Relaxed structures: YPt2Au3

In YPt2Au3, every Au atom was replaced by Cu, Zn or Ag. Each began in the structure of YPt2Au3, and the atoms and the lattice relaxed within its symmetry.

YPt2Au3 (Imm2), relaxed in PBEsol:
{"group": "Imm2", "cell": {"a": 5.346, "b": 5.402, "c": 7.527}, "sites": [["Au", "2b", 0, 0.5, 0.2618], ["Au", "4c", 0.2493, 0, 0.3856], ["Pt", "4d", 0, 0.2492, 0.6347], ["Y", "2a", 0, 0, 0.0019]]}

YPt2Au3 (Imm2), relaxed in r2SCAN+SOC:
{"group": "Imm2", "cell": {"a": 5.375, "b": 5.442, "c": 7.572}, "sites": [["Au", "2b", 0, 0.5, 0.2613], ["Au", "4c", 0.2493, 0, 0.3859], ["Pt", "4d", 0, 0.2492, 0.6348], ["Y", "2a", 0, 0, 0.0015]]}

YPt2Au3 (Imm2), relaxed in HISS:
{"group": "Imm2", "cell": {"a": 5.367, "b": 5.461, "c": 7.566}, "sites": [["Au", "2b", 0, 0.5, 0.2607], ["Au", "4c", 0.2492, 0, 0.3862], ["Pt", "4d", 0, 0.2494, 0.6353], ["Y", "2a", 0, 0, 0.0005]]}

YPt2Au3 (Imm2), relaxed in HSE06:
{"group": "Imm2", "cell": {"a": 5.378, "b": 5.466, "c": 7.578}, "sites": [["Au", "2b", 0, 0.5, 0.261], ["Au", "4c", 0.2492, 0, 0.3861], ["Pt", "4d", 0, 0.2494, 0.6353], ["Y", "2a", 0, 0, 0.0004]]}

YPt2Cu3 (Imm2), relaxed in PBEsol:
{"group": "Imm2", "cell": {"a": 4.822, "b": 5.399, "c": 7.122}, "sites": [["Cu", "2b", 0, 0.5, 0.232], ["Cu", "4c", 0.2495, 0.5, 0.8929], ["Pt", "4d", 0, 0.2477, 0.6411], ["Y", "2a", 0, 0, 0.0042]]}

YPt2Cu3 (Imm2), relaxed in r2SCAN+SOC:
{"group": "Imm2", "cell": {"a": 4.817, "b": 5.439, "c": 7.22}, "sites": [["Cu", "2b", 0, 0.5, 0.2217], ["Cu", "4c", 0.2496, 0, 0.3947], ["Pt", "4d", 0, 0.2471, 0.6445], ["Y", "2a", 0, 0, 0.0041]]}

YPt2Cu3 (Imm2), relaxed in HSE06:
{"group": "Imm2", "cell": {"a": 4.862, "b": 5.467, "c": 7.21}, "sites": [["Cu", "2b", 0, 0.5, 0.2347], ["Cu", "4c", 0.2498, 0.5, 0.8924], ["Pt", "4d", 0, 0.2477, 0.6412], ["Y", "2a", 0, 0, 0.0024]]}

YPt2Zn3 (Imm2), relaxed in PBEsol:
{"group": "Imm2", "cell": {"a": 5.034, "b": 5.467, "c": 7.149}, "sites": [["Pt", "4d", 0, 0.2493, 0.6356], ["Y", "2a", 0, 0, 0.0017], ["Zn", "2b", 0, 0.5, 0.2506], ["Zn", "4c", 0.2479, 0.5, 0.8904]]}

YPt2Zn3 (Imm2), relaxed in r2SCAN+SOC:
{"group": "Imm2", "cell": {"a": 5.06, "b": 5.499, "c": 7.187}, "sites": [["Pt", "4d", 0, 0.2493, 0.6358], ["Y", "2a", 0, 0, 0.0015], ["Zn", "2b", 0, 0.5, 0.2491], ["Zn", "4c", 0.248, 0.5, 0.891]]}

YPt2Zn3 (Imm2), relaxed in HSE06:
{"group": "Imm2", "cell": {"a": 5.109, "b": 5.513, "c": 7.205}, "sites": [["Pt", "4d", 0, 0.2498, 0.6343], ["Y", "2a", 0, 0, 0.0001], ["Zn", "2b", 0, 0.5, 0.2552], ["Zn", "4c", 0.2481, 0.5, 0.8903]]}

YPt2Ag3 (Imm2), relaxed in PBEsol:
{"group": "Imm2", "cell": {"a": 5.261, "b": 5.44, "c": 7.55}, "sites": [["Ag", "2b", 0, 0.5, 0.2575], ["Ag", "4c", 0.2489, 0, 0.3871], ["Pt", "4d", 0, 0.2493, 0.6367], ["Y", "2a", 0, 0, 0.999]]}

YPt2Ag3 (Imm2), relaxed in r2SCAN+SOC:
{"group": "Imm2", "cell": {"a": 5.296, "b": 5.49, "c": 7.618}, "sites": [["Ag", "2b", 0, 0.5, 0.2558], ["Ag", "4c", 0.2486, 0, 0.3877], ["Pt", "4d", 0, 0.2493, 0.6376], ["Y", "2a", 0, 0, 0.9978]]}

YPt2Ag3 (Imm2), relaxed in HISS:
{"group": "Imm2", "cell": {"a": 5.301, "b": 5.535, "c": 7.612}, "sites": [["Ag", "2b", 0, 0.5, 0.2559], ["Ag", "4c", 0.2487, 0, 0.388], ["Pt", "4d", 0, 0.2494, 0.638], ["Y", "2a", 0, 0, 0.9963]]}

YPt2Ag3 (Imm2), relaxed in HSE06:
{"group": "Imm2", "cell": {"a": 5.31, "b": 5.528, "c": 7.62}, "sites": [["Ag", "2b", 0, 0.5, 0.2562], ["Ag", "4c", 0.2487, 0, 0.3879], ["Pt", "4d", 0, 0.2494, 0.6379], ["Y", "2a", 0, 0, 0.9965]]}

YPt2Zn3 (Imm2), held on the lattice of YPt2Au3, relaxed in r2SCAN:
{"group": "Imm2", "cell": {"a": 5.385, "b": 5.459, "c": 7.581}, "sites": [["Pt", "4d", 0, 0.2494, 0.6351], ["Y", "2a", 0, 0, 0.9972], ["Zn", "2b", 0, 0.5, 0.2619], ["Zn", "4c", 0.2476, 0, 0.3875]]}

YPt2Zn3 (Imm2), held on the lattice of YPt2Au3, relaxed in PBEsol:
{"group": "Imm2", "cell": {"a": 5.346, "b": 5.402, "c": 7.527}, "sites": [["Pt", "4d", 0, 0.249, 0.6341], ["Y", "2a", 0, 0, 0.9978], ["Zn", "2b", 0, 0.5, 0.2662], ["Zn", "4c", 0.2483, 0, 0.3861]]}

YPt2Zn3 (Imm2), held on the lattice of YPt2Au3, relaxed in r2SCAN+SOC:
{"group": "Imm2", "cell": {"a": 5.375, "b": 5.442, "c": 7.572}, "sites": [["Pt", "4d", 0, 0.2491, 0.6345], ["Y", "2a", 0, 0, 0.9975], ["Zn", "2b", 0, 0.5, 0.2641], ["Zn", "4c", 0.248, 0, 0.3869]]}

YPt2Zn3 (Imm2), held on the lattice of YPt2Au3, relaxed in HSE06:
{"group": "Imm2", "cell": {"a": 5.378, "b": 5.466, "c": 7.578}, "sites": [["Pt", "4d", 0, 0.2495, 0.6344], ["Y", "2a", 0, 0, 0.996], ["Zn", "2b", 0, 0.5, 0.2653], ["Zn", "4c", 0.2479, 0, 0.3871]]}
